Relaxed surfaces of MnSb2S4 (Pnma)

Miller indices refer to the conventional cell with roughly a = 11.5 Å, b = 3.8 Å, c = 14.4 Å. A slab's termination, or an adsorbate's site, needn't be the most stable one. Unless it was free, the lattice is the bulk crystal's, which may come from another functional.

A (312) slab (24 Mn, 96 S and 48 Sb atoms, net moment 2 μB), relaxed in r2SCAN+rVV10 with the first 67 atoms held:
168
Lattice="16.1778 0 0 5.3743 15.312 0 0 0 29.3105" pbc="T T F"
S 5.354 14.453 11.53
Sb 19.234 13.406 11.561
Sb 7.114 2.206 11.668
S 11.962 4.022 11.775
S 4.279 3.7 12.079
Sb 9.127 5.515 12.186
S 16.261 8.581 12.323
Sb 18.559 9.627 12.293
S 3.184 0.13 12.443
Sb 1.853 4.508 12.667
S 15.177 5.037 12.702
S 6.828 6.28 12.894
S 3.627 7.63 12.866
Mn 5.952 8.631 12.851
S 8.428 9.646 12.998
S 5.221 11.025 12.965
Mn 0.858 0.872 13.118
Sb 7.648 12.021 13.053
Mn 12.697 5.9 13.258
Sb 11.281 10.063 13.323
S 13.709 11.059 13.411
S 10.501 12.438 13.378
S 6.727 0.493 13.482
Mn 12.977 13.453 13.525
S 15.302 14.454 13.51
S 14.556 1.735 13.675
Sb 11.702 2.264 13.709
S 10.371 6.642 13.933
Sb 16.548 12.458 14.084
S 18.846 13.504 14.053
Sb 4.428 1.257 14.191
S 9.276 3.073 14.298
S 1.593 2.751 14.602
Sb 6.441 4.566 14.709
S 13.575 7.632 14.846
Sb 15.873 8.678 14.816
S 5.872 14.494 14.966
Sb 15.345 3.559 15.19
S 12.491 4.088 15.224
S 4.142 5.331 15.417
S 17.119 6.682 15.389
Mn 3.266 7.682 15.374
S 5.742 8.697 15.521
S 18.712 10.076 15.488
Sb 4.962 11.072 15.576
Mn 19.724 15.235 15.641
Mn 10.011 4.951 15.781
Sb 8.595 9.115 15.846
S 11.022 10.11 15.934
S 7.815 11.489 15.901
Mn 10.291 12.504 16.048
S 12.616 13.505 16.033
S 9.415 14.856 16.005
S 11.87 0.786 16.198
Sb 9.016 1.315 16.232
S 7.685 5.693 16.456
Sb 13.862 11.509 16.606
S 16.16 12.555 16.576
Sb 1.741 0.308 16.713
S 6.59 2.124 16.82
S 15.085 1.802 17.125
Sb 3.755 3.618 17.232
Sb 13.187 7.729 17.339
S 10.889 6.683 17.369
S 19.364 13.545 17.489
Sb 12.659 2.611 17.713
S 9.805 3.14 17.747
Sb 14.451 7.651 6.977
Sb 8.179 11.806 7.146
S 8.275 1.829 7.301
S 5.277 10.361 7.275
S 3.918 6.949 7.489
Sb 6.034 8.034 7.727
S 9.074 9.633 7.73
S 12.203 8.166 7.81
S 10.351 12.871 7.795
S 13.671 11.405 7.926
S 12.003 2.305 8.116
Mn 11.346 10.543 8.215
Sb 13.383 13.835 8.248
Mn 6.285 2.667 8.328
S 15.815 14.321 8.263
S 15.512 1.204 8.436
S 3.886 3.428 8.548
Sb 16.933 12.109 8.463
S 19.078 13.284 8.457
Mn 18.195 7.698 8.689
Mn 13.179 0.387 8.777
Sb 9.809 2.951 8.795
S 15.885 8.448 8.752
Sb 16.997 3.891 8.87
Sb 5.826 14.48 9.046
S 8.167 15.26 9.046
S 14.661 4.824 9.22
S 7.031 4.601 9.558
Sb 11.809 6.442 9.61
Sb 4.975 10.863 9.659
S 18.893 9.699 9.805
S 5.91 0.903 9.992
Sb 4.72 5.217 10.039
S 17.814 5.876 10.199
S 6.272 8.762 10.208
Sb 9.772 13.507 10.195
S 9.525 7.23 10.327
Mn 8.914 9.649 10.255
S 7.819 11.897 10.414
Mn 3.625 1.803 10.507
S 11.134 10.71 10.582
Mn 15.41 6.768 10.686
Sb 13.879 10.982 10.709
S 13.257 13.43 10.767
S 9.409 1.508 10.933
S 16.422 12.048 10.898
Mn 15.678 14.497 11.031
S 12.611 0.143 11.136
S 1.082 2.663 11.079
Sb 14.299 3.196 11.208
S 13.098 7.536 11.339
S 14.421 5.65 17.714
S 17.698 4.353 17.898
Mn 16.703 6.555 17.878
S 16.054 9.069 18.021
S 3.06 7.725 18.113
Mn 17.053 14.285 18.128
Sb 18.409 10.162 18.181
Mn 7.362 3.988 18.306
S 5.17 10.486 18.324
Sb 5.918 8.055 18.465
S 9.883 12.487 18.515
S 6.739 13.851 18.532
Mn 7.568 11.511 18.581
S 8.376 9.104 18.744
S 14.577 15.192 18.652
Sb 6.259 0.033 19.007
S 5.041 4.819 18.954
Sb 11.181 10.521 19.114
S 13.522 11.552 19.158
S 3.895 1.055 19.449
Sb 20.394 14.704 19.433
S 12.522 0.553 19.907
Sb 10.504 6.429 19.926
Sb 1.054 2.698 20.108
S 8.417 5.313 20.093
S 16.36 12.595 20.128
Mn 14.246 5.592 20.191
Sb 9.513 1.72 20.285
S 7.01 2.106 20.306
S 12.096 4.639 20.384
S 13.335 7.77 20.354
Mn 14.155 13.507 20.441
S 16.448 6.648 20.543
Sb 15.501 8.912 20.481
Mn 4.53 3.116 20.581
S 14.992 3.458 20.688
Sb 3.093 7.289 20.652
Mn 4.743 10.697 20.743
Sb 8.054 14.538 20.762
S 5.513 8.189 20.932
S 18.589 9.634 20.935
S 19.921 12.936 21.022
S 12.018 13.973 21.043
S 7.074 11.458 21.141
Sb 8.442 9.453 21.3
S 10.63 10.536 21.492
S 2.567 3.845 21.622
Sb 17.393 14.155 21.671
S 0.966 0.441 21.764
S 14.964 15.025 22.019

A (110) slab (16 Mn, 64 S and 32 Sb atoms), relaxed in r2SCAN+rVV10 with the first 56 atoms held:
112
Lattice="12.0757 0 0 0.0022 14.3319 0 0 0 30.1299" pbc="T T F"
S 5.624 5.792 11.618
Sb 11.626 8.806 11.603
S 12.009 4.561 11.732
Sb 6.676 8.033 11.96
Mn 1.105 2.375 12.117
S 1.216 10.475 12.157
S 7.59 14.238 12.264
S 2.088 0.094 12.449
S 8.462 3.856 12.557
Mn 8.573 11.956 12.596
Sb 3.001 6.299 12.753
S 9.744 9.771 12.982
Sb 10.127 5.526 13.11
S 4.054 8.54 13.096
S 11.063 1.374 13.419
Sb 4.988 12.692 13.409
S 5.368 2.608 13.534
Sb 0.038 13.463 13.773
Mn 6.545 4.788 13.927
S 6.656 11.025 13.962
S 0.949 7.263 14.075
S 7.528 7.069 14.25
S 1.821 3.307 14.362
Mn 1.932 9.543 14.398
Sb 8.439 0.868 14.552
S 3.109 11.723 14.79
Sb 3.489 1.64 14.915
S 9.49 12.958 14.905
S 4.423 5.792 15.229
Sb 10.425 8.806 15.214
S 10.809 4.561 15.343
Sb 5.476 8.033 15.571
Mn 11.98 2.375 15.728
S 0.015 10.475 15.768
S 6.389 14.238 15.875
S 0.887 0.094 16.06
S 7.261 3.856 16.168
Mn 7.372 11.956 16.207
Sb 1.801 6.299 16.364
S 8.544 9.771 16.593
Sb 8.927 5.526 16.721
S 2.853 8.54 16.707
S 9.863 1.374 17.03
Sb 3.788 12.692 17.02
S 4.168 2.608 17.145
Sb 10.913 13.463 17.384
Mn 5.345 4.788 17.538
S 5.456 11.025 17.573
S 11.824 7.263 17.686
S 6.328 7.069 17.861
S 0.621 3.307 17.973
Mn 0.731 9.543 18.009
Sb 7.239 0.868 18.163
S 1.908 11.723 18.401
Sb 2.289 1.64 18.526
S 8.29 12.958 18.517
S 3.913 3.457 7.27
Sb 5.455 1.702 7.715
S 1.162 4.427 8.126
S 6.764 5.588 8.066
Sb 7.612 7.805 8.461
S 3.549 0.488 8.705
Mn 2.294 2.518 8.699
S 8.758 13.69 8.692
S 9.654 3.536 8.949
Sb 4.406 6.11 9.337
Sb 11.33 5.195 9.355
S 5.341 8.469 9.37
S 11.134 9.717 9.402
Mn 9.814 11.639 9.578
Sb 6.305 12.57 9.622
S 0.348 1.423 9.664
S 6.546 2.428 9.907
Mn 7.884 4.615 10.189
Sb 1.181 13.56 10.286
S 2.324 7.376 10.463
S 7.759 10.843 10.531
Sb 9.425 0.81 10.581
S 8.662 7.082 10.598
S 3.114 3.35 10.881
Mn 3.189 9.565 11.095
S 4.303 11.757 11.172
Sb 4.691 1.546 11.329
S 10.889 13.058 11.257
Sb 9.224 8.717 18.8
S 3.028 5.884 18.875
Mn 10.723 2.387 19.037
S 9.623 4.593 18.962
S 10.801 10.519 19.251
Sb 4.484 7.97 19.543
S 5.259 14.246 19.529
S 6.165 3.672 19.613
S 11.595 0.201 19.667
Sb 0.662 6.394 19.848
Mn 6.039 11.78 19.938
S 7.369 9.594 20.223
Sb 7.638 5.396 20.505
S 1.495 8.588 20.469
Mn 4.118 4.463 20.555
S 2.787 2.551 20.727
S 8.58 1.301 20.758
Sb 2.591 12.357 20.777
Sb 9.504 13.27 20.798
S 4.272 10.699 21.174
S 5.159 6.523 21.425
S 10.367 7.652 21.43
Mn 11.623 9.681 21.434
Sb 6.304 0.648 21.663
S 0.688 11.582 22.007
S 7.153 12.762 22.071
Sb 8.459 8.864 22.417
S 10.001 10.617 22.862

A (110) slab (24 Mn, 96 S and 48 Sb atoms), relaxed in r2SCAN+rVV10 with the first 56 atoms held:
168
Lattice="12.0757 0 0 0.0022 14.3319 0 0 0 37.3521" pbc="T T F"
S 4.423 5.792 15.229
Sb 10.425 8.806 15.214
S 10.809 4.561 15.343
Sb 5.476 8.033 15.571
Mn 11.98 2.375 15.728
S 0.015 10.475 15.768
S 6.389 14.238 15.875
S 0.887 0.094 16.06
S 7.261 3.856 16.168
Mn 7.372 11.956 16.207
Sb 1.801 6.299 16.364
S 8.544 9.771 16.593
Sb 8.927 5.526 16.721
S 2.853 8.54 16.707
S 9.863 1.374 17.03
Sb 3.788 12.692 17.02
S 4.168 2.608 17.145
Sb 10.913 13.463 17.384
Mn 5.345 4.788 17.538
S 5.456 11.025 17.573
S 11.824 7.263 17.686
S 6.328 7.069 17.861
S 0.621 3.307 17.973
Mn 0.731 9.543 18.009
Sb 7.239 0.868 18.163
S 1.908 11.723 18.401
Sb 2.289 1.64 18.526
S 8.29 12.958 18.517
S 3.223 5.792 18.84
Sb 9.225 8.806 18.825
S 9.608 4.561 18.954
Sb 4.276 8.033 19.182
Mn 10.78 2.375 19.339
S 10.891 10.475 19.379
S 5.189 14.237 19.487
S 11.763 0.094 19.671
S 6.061 3.856 19.779
Mn 6.172 11.956 19.818
Sb 0.601 6.299 19.976
S 7.344 9.771 20.204
Sb 7.727 5.526 20.332
S 1.653 8.54 20.318
S 8.662 1.373 20.641
Sb 2.587 12.692 20.631
S 2.968 2.608 20.756
Sb 9.713 13.463 20.995
Mn 4.145 4.788 21.149
S 4.255 11.025 21.184
S 10.624 7.263 21.297
S 5.127 7.069 21.472
S 11.496 3.306 21.584
Mn 11.607 9.543 21.62
Sb 6.039 0.868 21.774
S 0.708 11.723 22.012
Sb 1.089 1.64 22.137
S 7.089 12.958 22.128
S 3.951 3.516 7.331
Sb 5.498 1.751 7.743
S 6.723 5.635 8.037
S 1.186 4.465 8.154
Sb 7.587 7.879 8.448
S 8.69 13.725 8.649
S 3.6 0.53 8.717
Mn 2.321 2.549 8.73
S 9.659 3.666 8.953
Sb 4.447 6.173 9.234
S 11.14 9.886 9.187
S 5.331 8.544 9.283
Sb 11.361 5.277 9.358
Sb 6.321 12.565 9.546
S 0.368 1.46 9.643
Mn 9.752 11.722 9.57
S 6.573 2.44 9.945
Mn 7.85 4.682 10.2
Sb 1.142 13.559 10.27
S 2.24 7.503 10.46
S 7.74 10.862 10.544
Sb 9.393 0.802 10.575
S 8.631 7.154 10.582
S 3.135 3.343 10.924
S 4.268 11.716 11.103
Mn 3.11 9.616 11.243
S 10.895 13.101 11.228
Sb 4.698 1.533 11.348
Sb 11.578 8.889 11.316
S 5.551 5.79 11.5
S 12.073 4.621 11.754
Sb 6.635 8.055 11.974
Mn 1.072 2.396 12.066
S 1.11 10.562 12.181
S 7.682 14.132 12.21
S 2.045 0.053 12.42
S 8.438 3.897 12.532
Sb 2.8 6.355 12.656
Mn 8.431 11.81 12.76
S 9.729 9.748 12.979
Sb 10.164 5.517 13.099
S 4.02 8.51 13.204
Sb 4.89 12.643 13.315
S 11.052 1.398 13.435
S 5.456 2.556 13.587
Sb 12.046 13.489 13.855
Mn 6.52 4.738 13.98
S 6.535 10.976 14.022
S 0.886 7.299 14.078
S 7.471 7.041 14.151
S 1.84 3.281 14.358
Mn 1.883 9.571 14.368
Sb 8.473 0.897 14.472
S 3.055 11.744 14.791
Sb 3.535 1.654 14.923
S 9.473 12.956 14.877
Sb 7.983 8.823 22.427
S 2.035 5.788 22.475
S 8.457 4.581 22.564
Sb 3.039 8.059 22.875
Mn 9.627 2.403 22.981
S 9.675 10.453 22.995
S 4.048 14.208 23.198
S 10.629 0.131 23.277
S 4.969 3.82 23.344
Mn 4.994 11.904 23.374
Sb 11.544 6.321 23.5
S 6.062 9.723 23.761
S 0.463 8.563 23.908
Sb 6.619 5.485 24.031
S 7.499 1.343 24.144
Sb 1.354 12.684 24.253
S 1.779 2.597 24.365
Mn 3.077 4.674 24.619
Sb 8.718 13.517 24.7
S 3.079 11.064 24.817
S 9.47 7.214 24.937
S 3.845 6.984 25.143
S 10.392 3.393 25.174
Mn 10.451 9.557 25.284
Sb 4.883 0.894 25.373
S 11.524 11.785 25.601
S 5.965 12.957 25.853
Sb 12.015 1.727 26.03
Sb 6.822 8.707 26
Mn 8.395 2.437 26.118
S 0.633 5.923 26.118
S 7.253 4.556 26.25
S 8.389 10.511 26.428
S 3.775 3.677 26.837
Sb 2.109 7.969 26.78
S 2.892 14.32 26.765
S 9.281 0.328 26.895
Sb 10.386 6.385 27.081
Mn 3.679 11.848 27.148
S 4.952 9.608 27.409
S 11.159 8.619 27.706
Mn 1.775 4.551 27.795
Sb 5.228 5.385 27.787
Sb 0.166 12.434 27.995
S 6.198 1.377 28.061
Sb 7.07 13.334 28.118
S 0.372 2.725 28.16
S 1.872 10.823 28.389
S 7.922 7.687 28.633
Mn 9.203 9.706 28.621
S 2.822 6.568 28.692
Sb 3.934 0.727 28.895
S 10.342 11.618 29.197
S 4.795 12.814 29.32
Sb 6.025 8.91 29.61
S 7.576 10.671 30.024

A (011) slab (24 Mn, 96 S and 48 Sb atoms), relaxed in r2SCAN+rVV10 with the first 64 atoms held:
168
Lattice="18.7385 0 0 -4.7269 18.1365 0 0 0 25.3134" pbc="T T F"
S 9.768 0.34 10.818
S 6.778 8.598 10.818
S -1.964 9.409 10.818
S 13.784 17.666 10.818
Sb 12.872 3.938 10.888
Sb 4.081 4.687 10.888
Sb 1.139 13.007 10.888
Sb 11.087 13.755 10.888
S 13.076 1.563 11.317
S 6.43 5.093 11.316
S 1.343 10.631 11.317
S 13.436 14.161 11.316
S 3.346 0.232 11.456
S 16.998 5.77 11.458
S 10.352 9.3 11.456
S 5.265 14.838 11.458
Sb 0.608 6.176 11.886
Sb 10.556 6.924 11.885
Sb 7.614 15.244 11.886
Sb -1.177 15.993 11.885
S 6.654 1.454 11.956
S 16.65 2.265 11.956
S 13.659 10.522 11.956
S 4.917 11.333 11.956
S 10.017 3.482 12.334
S 3.801 7.568 12.333
S -1.716 12.55 12.334
S 10.806 16.636 12.333
Sb 0.304 1.814 12.526
Sb 14.698 8.321 12.525
Sb 7.309 10.883 12.526
Sb 2.965 17.389 12.525
Mn 11.129 1.315 12.916
Mn 6.181 7.04 12.914
Mn -0.603 10.383 12.916
Mn 13.187 16.108 12.914
S 3.612 3.347 12.975
S 14.05 4.736 12.974
S 10.618 12.415 12.975
S 2.317 13.804 12.974
Mn 4.52 1.077 13.536
Mn 16.475 4.421 13.538
S 8.606 6.725 13.478
S 0.305 8.114 13.477
Mn 11.526 10.145 13.536
Mn 4.742 13.489 13.538
S -3.127 15.793 13.478
S 7.311 17.182 13.477
Sb 15.346 0.578 13.925
Sb 7.957 3.14 13.927
Sb 3.613 9.646 13.925
Sb 14.963 12.208 13.927
S 0.116 3.893 14.118
S 12.638 7.979 14.118
S 7.122 12.961 14.118
S 0.906 17.047 14.118
S 17.738 0.128 14.496
S 8.996 0.938 14.496
S 6.006 9.196 14.496
S 16.002 10.007 14.496
Sb 12.1 4.536 14.566
Sb 3.309 5.285 14.565
Sb 0.367 13.605 14.566
Sb 10.315 14.353 14.565
Sb 13.255 2.94 7.35
Sb 5.118 4.147 7.394
S 7.676 7.891 7.364
Sb 1.522 12.009 7.35
Sb 12.124 13.216 7.394
S -4.057 16.96 7.364
Sb 9.986 6.908 7.539
Sb -1.746 15.976 7.539
S 13.844 0.7 7.705
S -1.095 5.182 7.661
S 11.294 8.836 7.696
S 2.111 9.768 7.705
S 5.91 14.251 7.661
S -0.439 17.904 7.696
S 7.49 4.244 7.819
S 14.496 13.312 7.819
S 7.49 0.953 8.296
S 17.35 1.587 8.326
S 14.496 10.021 8.296
S 5.617 10.655 8.326
Sb 1.119 5.21 8.365
S 4.585 6.294 8.418
Sb 8.125 14.278 8.365
S 11.591 15.362 8.418
S 11.023 2.613 8.487
S -0.709 11.682 8.487
Sb 0.891 0.812 8.853
Sb 7.897 9.88 8.853
Sb 15.556 7.97 9.094
Sb 3.823 17.038 9.094
S 14.658 4.085 9.176
Mn 6.946 6.237 9.193
S 2.925 13.153 9.176
Mn 13.952 15.306 9.193
S 4.302 2.759 9.326
S 11.308 11.827 9.326
Mn 12.047 0.59 9.368
Mn 0.315 9.658 9.368
Mn 17.152 3.884 9.686
Mn 5.419 12.952 9.686
Mn 5.266 0.473 9.816
S 9.45 6.036 9.849
S 1.117 7.343 9.769
Mn 12.272 9.541 9.816
S -2.283 15.104 9.849
S 8.123 16.411 9.769
Sb 8.589 2.578 9.933
Sb 15.595 11.646 9.933
Sb 16.155 0.258 10.193
Sb 4.422 9.326 10.193
S 0.834 3.552 10.33
S 7.84 12.62 10.33
S 13.529 7.377 10.415
S 1.797 16.446 10.415
S 2.452 0.766 14.873
S 9.458 9.835 14.873
S 16.338 6.501 14.974
S 4.605 15.57 14.974
S 5.639 5.568 15.099
S 12.645 14.636 15.099
S 12.225 2.107 15.154
S 0.492 11.176 15.154
S 5.976 1.984 15.71
Sb -0.061 6.849 15.716
S 12.982 11.052 15.71
Sb 6.945 15.917 15.716
S 15.759 2.638 15.76
Sb 9.565 7.516 15.827
S 4.026 11.706 15.76
Sb -2.167 16.585 15.827
S 9.158 3.942 16.156
S 3.201 8.318 16.159
S -2.574 13.011 16.156
S 10.207 17.386 16.159
Mn 5.679 7.664 16.267
Mn 12.685 16.732 16.267
Sb 0.191 3.04 16.497
Mn 15.594 4.883 16.54
Sb 13.48 8.544 16.471
Sb 7.197 12.108 16.497
Mn 3.861 13.951 16.54
Sb 1.748 17.612 16.471
Mn 10.023 1.496 16.583
Mn 3.715 1.775 16.597
S 13.235 5.379 16.608
Mn -1.709 10.565 16.583
Mn 10.721 10.844 16.597
S 1.502 14.447 16.608
S 2.629 3.949 16.72
S 9.634 13.017 16.72
Sb 13.824 1.348 16.993
Sb 2.092 10.416 16.993
S -0.189 8.771 17.267
S 6.817 17.839 17.267
S 7.724 7.665 17.372
S -4.008 16.733 17.372
Sb 7.263 3.266 17.588
Sb 14.269 12.334 17.588
S -0.913 4.855 17.65
S 11.396 8.817 17.715
S 6.093 13.923 17.65
S -0.337 17.885 17.715
S 8.364 1.332 18.371
S 15.37 10.4 18.371

A (110) slab (16 Mn, 64 S and 32 Sb atoms), relaxed in r2SCAN+rVV10 with the first 42 atoms held:
112
Lattice="12.0757 0 0 0.0022 14.3319 0 0 0 28.4256" pbc="T T F"
S 8.728 7.069 11.592
S 3.021 3.307 11.704
Mn 3.132 9.543 11.74
Sb 9.64 0.869 11.894
S 4.309 11.723 12.132
S 10.69 12.958 12.247
Sb 4.689 1.64 12.257
S 5.624 5.792 12.571
Sb 11.626 8.806 12.556
S 12.009 4.561 12.685
Sb 6.676 8.033 12.913
Mn 1.105 2.375 13.07
S 1.216 10.475 13.11
S 7.59 14.238 13.217
S 2.088 0.094 13.402
S 8.462 3.856 13.51
Mn 8.573 11.956 13.549
Sb 3.001 6.299 13.706
S 9.744 9.771 13.935
S 4.054 8.54 14.049
Sb 10.127 5.526 14.063
S 11.063 1.374 14.372
Sb 4.988 12.692 14.362
S 5.368 2.608 14.487
Sb 0.038 13.463 14.726
Mn 6.545 4.788 14.88
S 6.656 11.025 14.915
S 0.949 7.263 15.028
S 7.528 7.069 15.203
S 1.821 3.307 15.315
Mn 1.932 9.543 15.351
Sb 8.439 0.868 15.505
S 3.109 11.723 15.743
Sb 3.489 1.64 15.868
S 9.49 12.958 15.859
S 4.423 5.792 16.182
Sb 10.425 8.806 16.167
S 10.809 4.561 16.296
Sb 5.476 8.033 16.524
Mn 11.98 2.375 16.681
S 0.015 10.475 16.721
S 6.389 14.238 16.829
S 7.811 2.666 7.103
S 1.464 1.656 7.244
Sb 7.895 12.749 7.444
Sb 2.339 13.728 7.644
S 9.287 10.918 7.701
S 3.632 7.707 7.807
S 9.952 6.644 7.991
S 4.321 3.75 8.122
Mn 8.643 4.604 8.102
Sb 11.326 1.095 8.386
Sb 5.936 1.991 8.41
S 0.073 13.056 8.408
S 5.679 11.912 8.477
Mn 4.539 9.775 8.742
S 0.955 4.67 8.822
S 6.797 5.995 8.892
Sb 1.408 8.366 8.953
Sb 8.367 7.973 9.273
Mn 2.435 2.846 9.356
S 2.391 10.564 9.453
S 8.911 13.928 9.489
S 3.267 0.134 9.809
Sb 4.446 6.262 9.781
S 9.677 3.719 10.079
Mn 9.768 11.627 10.064
Sb 11.359 5.524 10.294
S 11.029 9.583 10.321
S 5.27 8.565 10.634
S 0.166 1.359 10.733
Sb 6.224 12.747 10.82
S 6.598 2.536 10.858
S 1.984 7.41 11.207
Sb 1.332 13.436 11.165
Mn 7.72 4.747 11.277
S 7.791 10.978 11.37
S 7.326 3.808 17.051
Mn 7.391 11.914 17.149
S 1.053 0.244 17.217
Sb 1.702 6.272 17.265
Sb 8.889 5.579 17.606
S 8.516 9.702 17.564
S 2.872 8.523 17.688
S 9.845 1.398 17.782
S 4.083 2.418 18.103
Sb 3.755 12.696 18.131
S 5.435 10.889 18.345
Mn 5.343 4.458 18.353
S 11.838 7.295 18.617
Sb 10.665 13.426 18.643
S 6.195 6.751 18.925
S 0.641 3.399 18.975
Sb 6.747 0.81 19.147
Mn 0.601 10.026 19.072
Sb 1.62 1.198 19.473
S 8.315 13.163 19.535
S 2.081 11.849 19.606
Mn 10.568 2.603 19.682
S 9.434 4.743 19.95
S 2.961 5.894 20.021
Sb 3.79 8.261 20.033
Sb 9.176 9.15 20.011
S 10.782 10.915 20.304
Mn 6.471 11.77 20.323
S 5.163 13.814 20.43
S 11.479 0.538 20.621
S 5.827 3.751 20.712
Sb 0.698 6.575 20.785
Sb 7.219 5.579 20.981
S 1.576 8.834 21.173
S 7.3 9.825 21.315
